Relaxed structures from a DFT study of Zn on Si's site next to interstitial O in Si (Fd-3m)

They can include metastable forms and reference structures, such as a clean host or a free molecule. Learned potentials proposed many of the starting structures, and made any amorphous part.

A periodic cell (OSi255Zn), relaxed in r2SCAN:
257
Lattice="-10.8885 10.8885 10.8885 10.8885 -10.8885 10.8885 10.8885 10.8885 -10.8885" pbc="T T T"
Si 9.532 9.533 -9.523
Si 8.158 8.159 -5.464
Si 10.886 10.887 -5.46
Si 5.445 5.446 -5.431
Si 14.977 4.09 -4.08
Si 6.808 6.809 -4.081
Si 12.251 6.773 -4.128
Si 9.517 9.518 -4.115
Si 6.772 12.252 -4.128
Si 4.089 14.978 -4.08
Si 4.108 4.109 -4.02
Si 10.878 8.118 -2.793
Si 8.117 10.879 -2.793
Si 5.459 2.72 -2.689
Si 10.89 2.723 -2.721
Si 16.324 2.728 -2.708
Si 8.165 5.44 -2.722
Si 2.719 5.46 -2.689
Si 13.61 5.458 -2.722
Si 5.439 8.166 -2.722
Si 2.722 10.891 -2.721
Si 5.457 13.611 -2.722
Si 2.727 16.325 -2.708
Si 9.533 1.361 -1.356
Si 14.964 1.362 -1.356
Si 12.251 4.089 -1.365
Si 9.527 6.804 -1.372
Si 1.36 9.534 -1.356
Si 6.803 9.528 -1.372
Si 12.208 9.478 -1.449
Si 9.477 12.209 -1.449
Si 4.089 12.252 -1.365
Si 1.361 14.965 -1.356
Si 4.089 1.356 -1.343
Si 1.355 4.089 -1.343
Si 6.817 4.084 -1.344
Si 4.083 6.818 -1.344
Si 10.728 10.729 -0.159
Si 0.002 0.003 0.009
Si 16.32 0.001 0.01
Si 2.718 2.719 0.009
Si 8.178 2.722 0.01
Si 13.608 2.728 -0.001
Si 5.434 5.435 0.006
Si 10.889 5.451 -0.005
Si 8.14 8.141 -0.005
Si 2.721 8.179 0.01
Si 5.45 10.89 -0.005
Si 2.727 13.609 -0.001
Si 0 16.321 0.01
Si 14.96 -1.366 1.364
Si 1.36 1.361 1.368
Si 6.813 1.357 1.364
Si 12.249 1.361 1.353
Si 17.684 1.366 1.364
Si 4.077 4.078 1.365
Si 9.538 4.088 1.364
Si 14.963 4.095 1.361
Si 1.356 6.814 1.364
Si 6.79 6.791 1.358
Si 12.243 6.818 1.36
Si 4.087 9.539 1.364
Si 9.485 9.486 1.363
Si 1.36 12.25 1.353
Si 6.817 12.244 1.36
Si 4.094 14.964 1.361
Si 1.365 17.685 1.364
Si 2.734 -0.013 2.718
Si 8.175 -0.008 2.72
Si 13.596 -0.003 2.718
Si 19.049 0.003 2.719
Si -0.014 2.735 2.718
Si 5.448 2.719 2.719
Si 10.902 2.725 2.718
Si 16.322 2.73 2.72
Si 2.718 5.449 2.719
Si 8.169 5.447 2.718
Si 13.603 5.457 2.722
Si -0.009 8.176 2.72
Si 5.446 8.17 2.718
Si 10.877 8.164 2.728
Si 2.724 10.902 2.718
Si 8.163 10.878 2.728
Si -0.004 13.597 2.718
Si 5.456 13.604 2.722
Si 2.729 16.323 2.72
Si 0.002 19.05 2.719
Si 14.974 -4.082 4.093
Si 1.365 -1.366 4.076
Si 6.814 -1.374 4.077
Si 12.244 -1.366 4.087
Si 17.685 -1.361 4.073
Si -1.367 1.366 4.076
Si 4.087 1.357 4.076
Si 9.545 1.358 4.068
Si 14.953 1.364 4.068
Si 1.356 4.088 4.076
Si 6.813 4.084 4.073
Si 12.253 4.089 4.087
Si -1.375 6.815 4.077
Si 4.083 6.814 4.073
Si 9.523 6.804 4.093
Si 1.357 9.546 4.068
Si 6.803 9.524 4.093
Si -1.367 12.245 4.087
Si 4.088 12.254 4.087
Si -4.083 14.975 4.093
Si 1.363 14.954 4.068
Si -1.362 17.686 4.073
Si 12.195 9.491 4.168
Si 9.49 12.196 4.168
Si 2.729 -2.728 5.431
Si 8.17 -2.737 5.438
Si 5.45 -0.008 5.431
Si 10.885 -0.003 5.448
Si 16.307 -0.001 5.418
Si -2.729 2.73 5.431
Si 2.723 2.724 5.428
Si 8.19 2.724 5.418
Si 13.612 2.725 5.448
Si -0.009 5.451 5.431
Si 5.451 5.452 5.425
Si -2.738 8.171 5.438
Si 2.723 8.191 5.418
Si -0.004 10.886 5.448
Si 2.724 13.613 5.448
Si -0.002 16.308 5.418
Si 10.888 -5.429 5.48
Si 13.607 -2.722 5.45
Si 10.89 5.445 5.45
Si 8.164 8.165 5.457
Si 13.61 8.151 5.48
Si -5.43 10.889 5.48
Si 5.444 10.891 5.45
Si 10.856 10.857 5.533
Si -2.723 13.608 5.45
Si 8.15 13.611 5.48
Si 9.526 -6.804 6.825
Si 6.802 -4.08 6.809
Si 12.252 -4.072 6.83
Si 4.079 -1.357 6.797
Si 9.52 -1.367 6.808
Si 14.968 -1.359 6.804
Si 1.36 1.361 6.784
Si 6.837 1.359 6.761
Si 12.249 1.361 6.806
Si -1.358 4.08 6.797
Si 4.092 4.093 6.774
Si 9.53 4.082 6.804
Si -4.081 6.803 6.809
Si 1.358 6.838 6.761
Si 6.801 6.802 6.807
Si 12.245 6.794 6.83
Si -6.805 9.527 6.825
Si -1.368 9.521 6.808
Si 4.081 9.53 6.804
Si 1.36 12.25 6.806
Si 6.793 12.246 6.83
Si -4.073 12.253 6.83
Si -1.36 14.969 6.804
Si 9.501 9.502 6.868
Si 5.492 2.732 8.096
Si 2.731 5.493 8.096
Si 10.884 -8.163 8.188
Si 8.159 -5.438 8.176
Si 5.434 -2.713 8.166
Si 10.882 -2.714 8.18
Si 2.714 0.007 8.153
Si 8.152 0 8.166
Si 0.006 2.715 8.153
Si 10.887 2.72 8.167
Si -2.714 5.435 8.166
Si 8.17 5.445 8.166
Si -5.439 8.16 8.176
Si -0.001 8.153 8.166
Si 5.444 8.171 8.166
Si 10.89 8.151 8.199
Si -8.164 10.885 8.188
Si -2.715 10.883 8.18
Si 2.719 10.888 8.167
Si 8.15 10.891 8.199
Si 4.132 1.402 9.44
Si 1.401 4.133 9.44
Si 9.52 -9.522 9.546
Si 6.793 -6.79 9.539
Si 9.512 -4.071 9.539
Si 4.063 -4.049 9.541
Si 6.77 -1.342 9.541
Si 9.52 1.359 9.524
Si -4.05 4.064 9.541
Si 6.806 4.083 9.517
Si -6.791 6.793 9.539
Si -1.343 6.771 9.541
Si 4.082 6.807 9.517
Si 9.526 6.793 9.545
Si -9.523 9.521 9.546
Si -4.072 9.513 9.539
Si 1.358 9.521 9.524
Si 6.792 9.527 9.545
Si 2.881 2.882 10.729
Si 8.154 -8.154 10.897
Si 5.424 -5.419 10.891
Si 10.876 -5.432 10.897
Si 2.679 -2.673 10.887
Si 8.14 -2.702 10.891
Si 5.394 0.043 10.887
Si 10.882 0.002 10.888
Si -2.674 2.68 10.887
Si 8.159 2.721 10.884
Si -5.42 5.425 10.891
Si 0.042 5.395 10.887
Si 5.469 5.47 10.883
Si -2.703 8.141 10.891
Si -8.155 8.155 10.897
Si 2.72 8.16 10.884
Si 8.175 8.176 10.894
Si -5.433 10.877 10.897
Si 0.001 10.883 10.888
Zn 1.36 1.361 11.435
Si 9.515 -1.354 12.249
Si 6.792 1.367 12.248
Si 1.366 6.793 12.248
Si 6.819 6.82 12.247
Si -1.354 9.516 12.249
Si 9.499 -6.777 12.256
Si 6.733 -4.012 12.255
Si 3.89 -1.169 12.268
Si -1.17 3.891 12.268
Si 4.124 4.125 12.252
Si 9.522 4.072 12.252
Si -4.013 6.734 12.255
Si -6.778 9.5 12.256
O 1.36 1.361 13.471
Si 8.119 -5.398 13.604
Si 5.33 -2.608 13.597
Si 8.153 0.007 13.61
Si 5.446 2.733 13.616
Si -2.609 5.331 13.597
Si 2.732 5.447 13.616
Si 8.163 5.441 13.607
Si -5.399 8.12 13.604
Si 0.006 8.154 13.61
Si 5.44 8.164 13.607
Si 2.55 0.171 13.862
Si 0.17 2.551 13.862
Si 6.795 -6.792 14.966
Si 4.069 -4.06 14.968
Si 6.782 -1.347 14.968
Si -4.061 4.07 14.968
Si -6.792 6.796 14.966
Si -1.348 6.783 14.968
Si 4.119 1.415 15.057
Si 1.414 4.12 15.057
Si 5.439 -5.429 16.327
Si -5.43 5.44 16.327
Si 2.753 2.754 16.422
Si 1.36 1.361 17.727

A periodic cell (OSi255Zn, charge -1, net moment 1 μB), relaxed in r2SCAN:
257
Lattice="-10.8885 10.8885 10.8885 10.8885 -10.8885 10.8885 10.8885 10.8885 -10.8885" pbc="T T T"
Si 10.895 8.178 -8.168
Si 9.534 6.821 -6.81
Si 8.137 8.166 -5.47
Si 13.607 8.166 -5.443
Si 9.527 4.083 -4.083
Si 6.791 6.807 -4.089
Si 12.235 6.799 -4.098
Si 9.479 9.532 -4.122
Si 6.792 12.253 -4.093
Si 10.812 8.145 -2.79
Si 5.437 2.721 -2.722
Si 16.334 2.73 -2.718
Si 2.723 5.447 -2.719
Si 8.144 5.435 -2.731
Si 13.591 5.425 -2.741
Si 5.439 8.169 -2.721
Si 8.147 10.895 -2.734
Si 5.439 13.615 -2.727
Si 2.719 16.323 -2.712
Si 12.135 9.512 -1.452
Si 14.974 1.365 -1.359
Si 6.791 4.077 -1.36
Si 12.235 4.068 -1.367
Si 4.08 6.807 -1.359
Si 9.495 6.793 -1.373
Si 14.942 6.786 -1.381
Si 1.363 9.525 -1.364
Si 6.801 9.528 -1.362
Si 9.51 12.244 -1.371
Si 4.083 12.25 -1.363
Si 1.365 14.966 -1.354
Si 6.801 14.972 -1.362
Si 9.534 1.356 -1.345
Si 13.361 8.019 -0.147
Si 10.895 -0.002 0.012
Si 16.328 0.001 0.006
Si 2.719 2.721 -0.003
Si 8.137 2.696 -0.001
Si 13.607 2.723 0
Si 5.439 5.445 0.003
Si 10.812 5.376 -0.021
Si 2.723 8.168 0.002
Si 8.162 8.168 0.002
Si 0.005 10.888 -0.002
Si 5.444 10.891 0.001
Si 10.873 10.9 -0.015
Si 2.725 13.607 0.005
Si 8.161 13.613 -0.003
Si 0.018 16.35 -0.002
Si 12.135 6.714 1.346
Si 4.076 -1.361 1.362
Si 9.527 -1.364 1.365
Si 14.965 -1.36 1.362
Si 20.415 -1.357 1.358
Si 6.786 1.343 1.364
Si 1.358 1.361 1.359
Si 12.249 1.363 1.368
Si 17.695 1.366 1.358
Si 9.478 4.044 1.366
Si -1.359 4.084 1.362
Si 4.079 4.08 1.361
Si 14.966 4.087 1.361
Si 1.363 6.802 1.359
Si 6.801 6.804 1.362
Si -1.353 9.532 1.366
Si 4.084 9.527 1.361
Si 9.533 9.524 1.358
Si 1.365 12.247 1.361
Si 6.807 12.25 1.363
Si -1.329 15.002 1.364
Si 4.086 14.973 1.362
Si 1.372 17.706 1.362
Si 5.44 -2.717 2.724
Si 2.719 0.003 2.723
Si 8.165 -0.002 2.725
Si 13.607 0 2.725
Si 19.053 0.002 2.72
Si 0 2.722 2.722
Si 5.435 2.714 2.724
Si 10.885 2.725 2.724
Si 16.331 2.726 2.718
Si -2.721 5.446 2.72
Si 2.722 5.441 2.724
Si 8.147 5.432 2.728
Si 13.605 5.46 2.705
Si 0.005 8.164 2.722
Si 5.444 8.167 2.725
Si 10.873 8.151 2.734
Si -2.693 10.903 2.737
Si 2.725 10.887 2.721
Si 8.171 10.886 2.72
Si 0.012 13.616 2.721
Si 5.447 13.613 2.724
Si 2.727 16.337 2.722
Si -2.704 16.354 2.72
Si 4.085 -4.081 4.087
Si 1.361 -1.355 4.086
Si 6.806 -1.364 4.088
Si 12.247 -1.363 4.084
Si 17.675 -1.359 4.065
Si -1.362 1.364 4.084
Si 4.079 1.356 4.088
Si 9.526 1.361 4.086
Si 14.967 1.366 4.079
Si 1.364 4.078 4.086
Si 6.792 4.073 4.087
Si 12.25 4.097 4.08
Si -1.352 6.801 4.086
Si 4.083 6.803 4.084
Si 9.51 6.796 4.078
Si 1.365 9.527 4.081
Si 6.807 9.529 4.084
Si 12.256 9.496 4.075
Si 4.086 12.247 4.081
Si -1.34 12.261 4.095
Si -4.056 15.004 4.087
Si 1.368 14.972 4.08
Si -3.998 9.546 4.161
Si 16.326 -5.444 5.444
Si 8.167 -2.726 5.45
Si 13.608 -2.726 5.443
Si -0.003 0.002 5.448
Si 5.443 -0.004 5.449
Si 10.888 0 5.444
Si 16.323 0.002 5.436
Si -2.727 2.726 5.442
Si 8.162 2.719 5.448
Si 13.608 2.729 5.438
Si 0.005 5.44 5.446
Si 5.439 5.439 5.449
Si 10.884 5.449 5.445
Si 2.725 8.171 5.441
Si 8.161 8.163 5.447
Si 10.886 10.843 5.43
Si 0.012 10.887 5.45
Si 5.447 10.89 5.446
Si -2.719 13.614 5.448
Si 2.725 13.605 5.439
Si -0.004 16.328 5.433
Si 5.446 -5.441 5.452
Si 2.72 2.716 5.452
Si -2.67 8.16 5.488
Si 13.581 8.161 5.457
Si -5.4 10.901 5.484
Si 14.962 -6.806 6.805
Si 6.8 -4.074 6.821
Si 12.247 -4.092 6.8
Si 4.077 -1.361 6.81
Si 9.529 -1.361 6.806
Si 14.968 -1.362 6.802
Si 1.362 1.358 6.819
Si 6.801 1.359 6.811
Si 12.252 1.364 6.8
Si -1.362 4.082 6.806
Si 4.081 4.079 6.812
Si 9.527 4.083 6.804
Si 14.969 4.09 6.802
Si -4.083 6.806 6.804
Si 1.365 6.813 6.799
Si 6.801 6.804 6.806
Si 12.252 6.792 6.821
Si -1.329 9.53 6.836
Si 4.086 9.528 6.807
Si 9.513 9.532 6.812
Si 1.368 12.246 6.806
Si -4.056 12.253 6.838
Si 6.808 12.256 6.807
Si 4.079 14.965 6.798
Si 8.168 -5.444 8.167
Si 5.431 -2.712 8.185
Si 10.89 -2.726 8.164
Si 2.716 -0.017 8.183
Si 8.168 -0.002 8.168
Si 13.61 0.002 8.164
Si -0.005 2.723 8.172
Si 5.434 2.71 8.177
Si 10.893 2.723 8.163
Si -2.725 5.444 8.166
Si 8.164 5.444 8.166
Si 2.719 5.454 8.157
Si -5.448 8.169 8.161
Si 0.018 8.164 8.184
Si 5.443 8.165 8.17
Si 10.882 8.166 8.163
Si -2.704 10.886 8.188
Si 2.728 10.888 8.171
Si 8.156 10.888 8.174
Si -0.004 13.599 8.162
Si 6.8 -6.79 9.536
Si 12.247 -6.81 9.519
Si 9.527 -4.081 9.53
Si 6.807 -1.349 9.544
Si 9.537 1.364 9.524
Si 1.364 4.098 9.514
Si 6.805 4.082 9.528
Si -6.806 6.806 9.525
Si -1.362 6.805 9.53
Si 4.083 6.803 9.529
Si 9.527 6.807 9.528
Si -4.085 9.524 9.528
Si 1.372 9.528 9.54
Si 6.798 9.53 9.533
Si -6.813 12.245 9.523
Si 4.072 1.361 9.556
Si 8.167 -8.161 10.885
Si 5.431 -5.426 10.898
Si 10.89 -5.447 10.885
Si 8.17 -2.715 10.895
Si 5.545 0.102 10.913
Si 2.692 2.734 10.883
Si 8.218 2.765 10.883
Si -5.446 5.448 10.887
Si -0.007 5.441 10.888
Si 5.441 5.438 10.892
Si -8.165 8.172 10.883
Si -2.725 8.166 10.89
Si 2.723 8.161 10.895
Si 8.164 8.168 10.888
Si -5.456 10.88 10.885
O 3.196 -1.842 11.77
Si 1.367 1.353 12.219
Si 4.082 4.071 12.248
Si 6.803 6.806 12.246
Si 6.807 -4.067 12.262
Si 6.89 1.439 12.269
Si -1.376 4.09 12.255
Si -4.09 6.811 12.252
Si 1.358 6.798 12.251
Si 4.374 -1.05 12.56
Si -0.003 2.707 13.566
Si 5.489 2.762 13.624
Si 2.72 5.433 13.608
Si -2.732 5.451 13.61
Si -0.002 8.161 13.613
Si 5.433 8.163 13.603
Si 5.545 -2.698 13.713
Zn 2.63 0.16 13.771
Si 6.801 -6.8 14.97
Si 4.072 -4.055 14.972
Si -1.342 1.351 14.962
Si 4.202 1.388 14.999
Si -4.081 4.084 14.978
Si 1.363 4.051 14.952
Si -1.36 6.797 14.976
Si 4.075 6.8 14.967
Si 5.434 -5.434 16.321
Si -2.711 2.713 16.323
Si 2.747 2.704 16.315
Si 0.01 5.425 16.321
Si 4.082 -1.363 17.682
Si 1.363 1.341 17.662
Si -1.36 4.079 17.69
Si 2.72 -0.003 19.044
Si 0.01 2.711 19.036
Si 1.358 -1.36 20.409
Si -1.36 1.365 20.408
Si -0.002 0.003 21.772

A periodic cell (OSi255Zn, charge -2), relaxed in r2SCAN:
257
Lattice="-10.8885 10.8885 10.8885 10.8885 -10.8885 10.8885 10.8885 10.8885 -10.8885" pbc="T T T"
Si 9.529 9.528 -9.527
Si 10.895 8.173 -8.164
Si 8.166 10.886 -8.161
Si 9.534 6.813 -6.811
Si 6.806 9.522 -6.802
Si 8.167 8.16 -5.44
Si 13.606 8.168 -5.443
Si 5.445 10.888 -5.443
Si 6.796 6.79 -4.093
Si 12.243 6.801 -4.087
Si 4.085 9.524 -4.083
Si 9.528 9.523 -4.079
Si 6.804 12.25 -4.083
Si 13.602 5.378 -2.788
Si 8.166 5.443 -2.724
Si 2.733 5.46 -2.706
Si 5.447 8.161 -2.723
Si 10.897 8.173 -2.71
Si 2.725 10.889 -2.723
Si 8.166 10.891 -2.722
Si 5.442 13.617 -2.725
Si 15.007 6.69 -1.477
Si 9.534 1.355 -1.354
Si 14.965 1.359 -1.356
Si 1.363 4.091 -1.357
Si 6.796 4.073 -1.376
Si 12.243 4.079 -1.365
Si 17.706 4.064 -1.366
Si 9.528 6.806 -1.36
Si 1.362 9.532 -1.357
Si 6.807 9.525 -1.363
Si 9.538 12.233 -1.358
Si 4.084 12.252 -1.362
Si 4.087 17.685 -1.354
Si 20.407 1.359 -1.346
Si 4.081 6.818 -1.348
Si 13.672 8.02 -0.147
Si 10.895 0.003 0.007
Si 16.318 0 0.017
Si 2.726 2.722 -0.006
Si 8.167 2.726 -0.006
Si 13.606 2.723 0.001
Si 19.055 2.71 0.012
Si 0.007 5.443 0.005
Si 5.447 5.443 -0.005
Si 16.35 5.419 -0.014
Si 10.897 5.457 0.007
Si 2.724 8.174 0.008
Si 8.171 8.171 0.005
Si 5.446 10.888 -0.002
Si 2.72 13.612 -0.002
Si -0.001 16.334 0.002
Si 5.442 16.327 0.006
Si 12.279 6.824 1.35
Si 4.078 -1.35 1.356
Si 9.529 -1.36 1.362
Si 14.966 -1.367 1.372
Si 1.366 1.36 1.357
Si 6.806 1.364 1.356
Si 12.252 1.362 1.37
Si 17.688 1.359 1.372
Si -1.346 4.068 1.363
Si 4.085 4.084 1.358
Si 9.528 4.088 1.357
Si 14.973 4.083 1.359
Si 1.362 6.809 1.366
Si 6.807 6.803 1.358
Si -1.365 9.534 1.367
Si 4.084 9.529 1.363
Si 9.533 9.533 1.366
Si 6.809 12.248 1.36
Si 1.358 12.252 1.361
Si 4.081 14.968 1.364
Si 1.362 17.699 1.359
Si 5.429 -2.705 2.722
Si 2.723 0.006 2.722
Si 8.166 0.005 2.719
Si 13.612 0 2.728
Si 0.01 2.712 2.725
Si 5.445 2.723 2.721
Si 10.887 2.728 2.723
Si 16.332 2.725 2.727
Si -2.697 5.421 2.722
Si 2.725 5.443 2.723
Si 8.166 5.444 2.725
Si 13.618 5.453 2.718
Si -0.002 8.166 2.724
Si 5.446 8.164 2.722
Si 10.905 8.188 2.732
Si 2.718 10.882 2.716
Si 8.17 10.895 2.728
Si -0.008 13.61 2.722
Si 5.443 13.606 2.719
Si -2.717 16.338 2.732
Si 2.718 16.333 2.721
Si 4.076 -4.078 4.081
Si 9.518 -4.068 4.082
Si 1.363 -1.353 4.084
Si 6.8 -1.35 4.082
Si 12.254 -1.365 4.082
Si -1.362 1.363 4.087
Si 4.085 1.364 4.084
Si 9.526 1.365 4.085
Si 14.973 1.362 4.086
Si -4.089 4.093 4.088
Si 1.369 4.076 4.087
Si 6.804 4.083 4.084
Si 12.253 4.092 4.08
Si -1.35 6.793 4.089
Si 4.084 6.804 4.086
Si 9.538 6.808 4.067
Si -4.076 9.529 4.112
Si 1.358 9.527 4.085
Si 6.809 9.526 4.082
Si -1.371 12.249 4.083
Si 4.083 12.234 4.068
Si 9.504 12.271 4.104
Si 1.356 14.97 4.079
Si 6.795 14.978 4.08
Si 12.13 9.587 4.18
Si 10.875 -5.42 5.447
Si 8.166 -2.71 5.433
Si 13.615 -2.728 5.444
Si 5.443 0.005 5.447
Si 10.899 0.003 5.435
Si -2.725 2.728 5.447
Si 8.163 2.725 5.45
Si 13.615 2.729 5.441
Si 0.008 5.435 5.446
Si 10.893 5.454 5.442
Si -2.709 8.159 5.438
Si 2.72 8.165 5.445
Si 8.172 8.166 5.443
Si -0.008 10.888 5.444
Si 5.443 10.886 5.44
Si -2.747 13.604 5.438
Si 2.717 13.584 5.418
Si -0.008 16.33 5.443
Si 5.437 16.332 5.436
Si -0.001 0.001 5.451
Si 2.726 2.718 5.451
Si 5.442 5.441 5.45
Si 10.812 10.927 5.539
Si 8.146 13.624 5.457
Si 9.529 -6.801 6.81
Si 14.932 -6.802 6.809
Si 6.817 -4.088 6.786
Si 12.251 -4.08 6.813
Si 4.085 -1.363 6.805
Si 9.542 -1.359 6.79
Si 1.365 1.357 6.814
Si 6.8 1.365 6.815
Si 12.258 1.365 6.798
Si -1.357 4.08 6.812
Si 4.084 4.08 6.817
Si 9.531 4.09 6.802
Si 14.972 4.094 6.802
Si -4.083 6.814 6.807
Si 1.362 6.801 6.811
Si 6.808 6.806 6.803
Si 12.26 6.823 6.792
Si -6.777 9.536 6.804
Si -1.363 9.525 6.809
Si 4.081 9.53 6.801
Si -4.091 12.209 6.791
Si 1.356 12.246 6.803
Si 6.795 12.246 6.812
Si 4.083 14.93 6.763
Si -1.375 14.962 6.795
Si 9.48 9.533 6.852
Si 5.461 -2.736 8.141
Si 8.191 0 8.143
Si -5.449 13.605 8.137
Si 10.875 -8.164 8.19
Si 8.169 -5.445 8.165
Si 10.896 -2.717 8.165
Si 2.729 -0.004 8.175
Si 0.004 2.72 8.176
Si 5.433 2.717 8.191
Si 10.897 2.724 8.157
Si -2.724 5.447 8.165
Si 2.718 5.441 8.176
Si 8.164 5.443 8.169
Si 13.607 5.453 8.164
Si -5.456 8.162 8.174
Si -0.001 8.168 8.168
Si 5.442 8.172 8.161
Si 10.887 8.17 8.167
Si -2.717 10.899 8.171
Si 2.718 10.887 8.167
Si 8.133 10.89 8.202
Si -0.008 13.609 8.164
Si 5.437 13.602 8.166
Si 9.539 -4.086 9.524
Si 1.39 -1.372 9.546
Si 6.845 -1.374 9.489
Si 9.539 1.367 9.515
Si -4.081 4.08 9.529
Si 1.371 4.07 9.545
Si 6.805 4.085 9.536
Si 12.25 4.088 9.524
Si -1.36 6.806 9.53
Si 4.087 6.813 9.519
Si 9.528 6.807 9.528
Si -9.52 9.534 9.518
Si -4.083 9.529 9.522
Si 1.362 9.525 9.533
Si 6.784 9.526 9.549
Si -6.805 12.252 9.514
Si 4.074 1.349 9.561
Si 5.522 -0.003 10.849
Si 8.184 -2.728 10.883
Si 0.017 0.01 10.91
Si 10.887 0.002 10.888
Si -2.717 2.72 10.888
Si 2.709 2.715 10.94
Si 8.179 2.715 10.881
Si -0.002 5.444 10.892
Si 5.432 5.452 10.884
Si -8.166 8.169 10.884
Si -2.726 8.172 10.887
Si 2.722 8.162 10.891
Si 8.163 8.165 10.894
Si -10.885 10.884 10.887
Si -5.445 10.894 10.881
Si 4.263 -1.598 12.012
Si 6.845 -4.121 12.237
Si 9.525 4.087 12.247
Si -4.105 6.827 12.249
Si 6.813 1.39 12.251
Si 1.241 1.458 12.309
Si -1.409 4.129 12.255
Si 4.112 4.082 12.258
Si 1.369 6.796 12.257
Si 6.806 6.799 12.251
O 2.997 -0.888 12.723
Si 5.522 -2.762 13.607
Si 8.153 0.001 13.612
Si 5.426 2.701 13.614
Si -0.077 2.817 13.65
Si 2.722 5.425 13.618
Si -2.756 5.479 13.612
Si 0.003 8.165 13.606
Si 5.443 8.158 13.616
Si 2.493 0.225 13.836
Si 6.797 4.068 14.931
Si 4.074 -4.05 14.96
Zn 4.091 1.395 15.006
Si 1.352 4.102 15.017
Si 4.084 6.792 14.974
Si 5.433 -5.42 16.328
Si 2.709 -2.67 16.326
Si 5.426 0.003 16.312
Si 2.714 2.729 16.339
Si 5.44 5.414 16.327
Si 1.352 1.407 17.713
Si 2.722 0.007 19.036
